Relaxed crystal structures

Ba3La2(CO3)5F2 (C2/m), relaxed in r2SCAN:
{"group": "C2/m", "cell": {"a": 21.49, "b": 5.106, "c": 13.275, "beta": 94.81}, "sites": [["Ba", "2a", 0, 0, 0], ["Ba", "2d", 0, 0.5, 0.5], ["Ba", "4i", 0.1862, 0, 0.5954], ["Ba", "4i", 0.3075, 0, 0.8995], ["La", "4i", 0.1001, 0, 0.3155], ["La", "4i", 0.3948, 0, 0.2121], ["C", "4i", 0.0414, 0, 0.6996], ["C", "4i", 0.1503, 0, 0.9612], ["C", "4i", 0.254, 0, 0.2244], ["C", "4i", 0.3391, 0, 0.5969], ["C", "4i", 0.4516, 0, 0.8545], ["O", "4i", 0.0993, 0, 0.7336], ["O", "4i", 0.1943, 0, 0.2194], ["O", "4i", 0.2058, 0, 0.0036], ["O", "4i", 0.3974, 0, 0.6305], ["O", "4i", 0.4905, 0, 0.1131], ["O", "8j", 0.0125, 0.2182, 0.6858], ["O", "8j", 0.0779, 0.2817, 0.1584], ["O", "8j", 0.1211, 0.2178, 0.9426], ["O", "8j", 0.1895, 0.2808, 0.4167], ["O", "8j", 0.2153, 0.2832, 0.7754], ["F", "4i", 0.073, 0, 0.4861], ["F", "4i", 0.3747, 0, 0.388]]}

NaAl(CO3)F2 (Imma), relaxed in r2SCAN:
{"group": "Imma", "cell": {"a": 5.466, "b": 6.426, "c": 11.315}, "sites": [["Na", "4a", 0, 0, 0], ["Al", "4c", 0.25, 0.25, 0.25], ["C", "4e", 0, 0.25, 0.4728], ["O", "4e", 0, 0.25, 0.5808], ["F", "8h", 0, 0.0643, 0.2291], ["O", "8i", 0.2073, 0.25, 0.4121]]}
